Relaxed structures from a DFT study of Ga on Rh's site in Rh (Fm-3m)

They can include metastable forms and reference structures, such as a clean host or a free molecule. Learned potentials proposed many of the starting structures, and made any amorphous part.

A periodic cell (GaRh215), relaxed in r2SCAN:
216
Lattice="0 11.4064 11.4064 11.4064 0 11.4064 11.4064 11.4064 0" pbc="T T T"
Ga 0 0 0
Rh 1.9 1.9 0
Rh 3.81 3.81 0
Rh 5.703 5.703 0
Rh 7.596 7.596 0
Rh 9.506 9.506 0
Rh 1.9 0 1.9
Rh 0 1.9 1.9
Rh 3.801 1.902 1.902
Rh 1.902 3.801 1.902
Rh 5.705 3.802 1.902
Rh 3.802 5.705 1.902
Rh 7.604 5.702 1.902
Rh 5.702 7.604 1.902
Rh 9.504 7.606 1.902
Rh 7.606 9.504 1.902
Rh 11.406 9.506 1.9
Rh 9.506 11.406 1.9
Rh 3.81 0 3.81
Rh 1.902 1.902 3.801
Rh 5.705 1.902 3.802
Rh 0 3.81 3.81
Rh 3.8 3.8 3.8
Rh 7.604 3.803 3.803
Rh 1.902 5.705 3.802
Rh 5.703 5.703 3.803
Rh 9.504 5.702 3.802
Rh 3.803 7.604 3.803
Rh 7.606 7.606 3.8
Rh 11.406 7.596 3.81
Rh 5.702 9.504 3.802
Rh 9.504 9.504 3.801
Rh 7.596 11.406 3.81
Rh 11.406 11.406 3.797
Rh 5.703 0 5.703
Rh 3.802 1.902 5.705
Rh 7.604 1.902 5.702
Rh 1.902 3.802 5.705
Rh 5.703 3.803 5.703
Rh 9.504 3.802 5.702
Rh 0 5.703 5.703
Rh 3.803 5.703 5.703
Rh 7.604 5.703 5.703
Rh 11.406 5.703 5.703
Rh 1.902 7.604 5.702
Rh 5.703 7.604 5.703
Rh 9.504 7.604 5.705
Rh 13.309 7.604 5.705
Rh 3.802 9.504 5.702
Rh 7.604 9.504 5.705
Rh 11.406 9.505 5.701
Rh 15.209 9.504 5.705
Rh 5.703 11.406 5.703
Rh 9.505 11.406 5.701
Rh 13.307 11.406 5.701
Rh 7.604 13.309 5.705
Rh 11.406 13.307 5.701
Rh 9.504 15.209 5.705
Rh 7.596 0 7.596
Rh 5.702 1.902 7.604
Rh 9.504 1.902 7.606
Rh 3.803 3.803 7.604
Rh 7.606 3.8 7.606
Rh 11.406 3.81 7.596
Rh 1.902 5.702 7.604
Rh 5.703 5.703 7.604
Rh 9.504 5.705 7.604
Rh 13.309 5.705 7.604
Rh 0 7.596 7.596
Rh 3.8 7.606 7.606
Rh 7.604 7.604 7.604
Rh 11.406 7.606 7.606
Rh 15.209 7.604 7.604
Rh 1.902 9.504 7.606
Rh 5.705 9.504 7.604
Rh 9.506 9.506 7.604
Rh 13.307 9.506 7.604
Rh 17.108 9.504 7.604
Rh 3.81 11.406 7.596
Rh 7.606 11.406 7.606
Rh 11.406 11.406 7.604
Rh 15.207 11.406 7.606
Rh 5.705 13.309 7.604
Rh 9.506 13.307 7.604
Rh 13.307 13.307 7.604
Rh 7.604 15.209 7.604
Rh 11.406 15.207 7.606
Rh 9.504 17.108 7.604
Rh 9.506 0 9.506
Rh 7.606 1.902 9.504
Rh 11.406 1.9 9.506
Rh 5.702 3.802 9.504
Rh 9.504 3.801 9.504
Rh 3.802 5.702 9.504
Rh 7.604 5.705 9.504
Rh 11.406 5.701 9.505
Rh 15.209 5.705 9.504
Rh 1.902 7.606 9.504
Rh 5.705 7.604 9.504
Rh 9.506 7.604 9.506
Rh 13.307 7.604 9.506
Rh 17.108 7.604 9.504
Rh 0 9.506 9.506
Rh 3.801 9.504 9.504
Rh 7.604 9.506 9.506
Rh 11.406 9.505 9.505
Rh 15.209 9.506 9.506
Rh 1.9 11.406 9.506
Rh 5.701 11.406 9.505
Rh 9.505 11.406 9.505
Rh 13.307 11.406 9.505
Rh 17.112 11.406 9.505
Rh 7.604 13.307 9.506
Rh 11.406 13.307 9.505
Rh 15.209 13.307 9.506
Rh 5.705 15.209 9.504
Rh 9.506 15.209 9.506
Rh 13.307 15.209 9.506
Rh 7.604 17.108 9.504
Rh 11.406 17.112 9.505
Rh 9.506 1.9 11.406
Rh 7.596 3.81 11.406
Rh 11.406 3.797 11.406
Rh 5.703 5.703 11.406
Rh 9.505 5.701 11.406
Rh 13.307 5.701 11.406
Rh 3.81 7.596 11.406
Rh 7.606 7.606 11.406
Rh 11.406 7.604 11.406
Rh 15.207 7.606 11.406
Rh 1.9 9.506 11.406
Rh 5.701 9.505 11.406
Rh 9.505 9.505 11.406
Rh 13.307 9.505 11.406
Rh 17.112 9.505 11.406
Rh 3.797 11.406 11.406
Rh 7.604 11.406 11.406
Rh 11.406 11.406 11.406
Rh 15.209 11.406 11.406
Rh 19.016 11.406 11.406
Rh 5.701 13.307 11.406
Rh 9.505 13.307 11.406
Rh 13.307 13.307 11.406
Rh 17.112 13.307 11.406
Rh 7.606 15.207 11.406
Rh 11.406 15.209 11.406
Rh 15.207 15.207 11.406
Rh 9.505 17.112 11.406
Rh 13.307 17.112 11.406
Rh 11.406 19.016 11.406
Rh 7.604 5.705 13.309
Rh 11.406 5.701 13.307
Rh 5.705 7.604 13.309
Rh 9.506 7.604 13.307
Rh 13.307 7.604 13.307
Rh 7.604 9.506 13.307
Rh 11.406 9.505 13.307
Rh 15.209 9.506 13.307
Rh 5.701 11.406 13.307
Rh 9.505 11.406 13.307
Rh 13.307 11.406 13.307
Rh 17.112 11.406 13.307
Rh 7.604 13.307 13.307
Rh 11.406 13.307 13.307
Rh 15.209 13.307 13.307
Rh 19.012 13.309 13.309
Rh 9.506 15.209 13.307
Rh 13.307 15.209 13.307
Rh 17.108 15.209 13.309
Rh 20.911 15.207 13.309
Rh 11.406 17.112 13.307
Rh 15.209 17.108 13.309
Rh 13.309 19.012 13.309
Rh 15.207 20.911 13.309
Rh 9.504 5.705 15.209
Rh 7.604 7.604 15.209
Rh 11.406 7.606 15.207
Rh 5.705 9.504 15.209
Rh 9.506 9.506 15.209
Rh 13.307 9.506 15.209
Rh 7.606 11.406 15.207
Rh 11.406 11.406 15.209
Rh 15.207 11.406 15.207
Rh 9.506 13.307 15.209
Rh 13.307 13.307 15.209
Rh 17.108 13.309 15.209
Rh 20.911 13.309 15.207
Rh 11.406 15.207 15.207
Rh 15.209 15.209 15.209
Rh 19.012 15.207 15.207
Rh 13.309 17.108 15.209
Rh 17.11 17.11 15.209
Rh 15.207 19.012 15.207
Rh 13.309 20.911 15.207
Rh 9.504 7.604 17.108
Rh 7.604 9.504 17.108
Rh 11.406 9.505 17.112
Rh 9.505 11.406 17.112
Rh 13.307 11.406 17.112
Rh 11.406 13.307 17.112
Rh 15.209 13.309 17.108
Rh 13.309 15.209 17.108
Rh 17.11 15.209 17.11
Rh 15.209 17.11 17.11
Rh 19.01 17.11 17.11
Rh 17.11 19.01 17.11
Rh 11.406 11.406 19.016
Rh 13.309 13.309 19.012
Rh 15.207 15.207 19.012
Rh 17.11 17.11 19.01
Rh 19.012 19.012 19.012
Rh 20.911 20.911 19.012
Rh 15.207 13.309 20.911
Rh 13.309 15.207 20.911
Rh 20.911 19.012 20.911
Rh 19.012 20.911 20.911
